Relaxed structures: P63/mmc Nd(0001) on Fm-3m Th(111)

1 cell of Nd(0001) on 1 of Th(111), with [2-1-10] along [10-1]; the film is strained by −3.8% and −3.8% in the plane and +5.9% along its normal. The learned potential PET-MAD placed the film on the substrate, for up to three pairs of terminations. DFT then relaxed up to 6 Å on each side of the interface, with the rest of the substrate held and the rest of the film rigid, and the same atoms of each slab alone.

The interface (Nd4Th4), relaxed in r2SCAN+rVV10:
8
Lattice="3.551 0 0 -1.7755 3.0753 0 0 0 33.6" pbc="T T F"
Th 0 0.036 6.528
Th 1.775 1.033 9.28
Th 0.029 2.125 12.152
Th -0.009 0.133 15.015
Nd 1.787 1.115 17.982
Nd -0.058 2.077 21.094
Nd 1.754 0.994 24.115
Nd 1.752 3.039 27.149

The strained slab of P63/mmc Nd(0001) alone (Nd4), relaxed in r2SCAN+rVV10:
4
Lattice="3.551 0 0 -1.7755 3.0753 0 0 0 22.4" pbc="T T F"
Nd 2.123 1.638 6.601
Nd 0.507 0.489 9.565
Nd 0.274 2.657 12.641
Nd 2.048 1.626 15.675
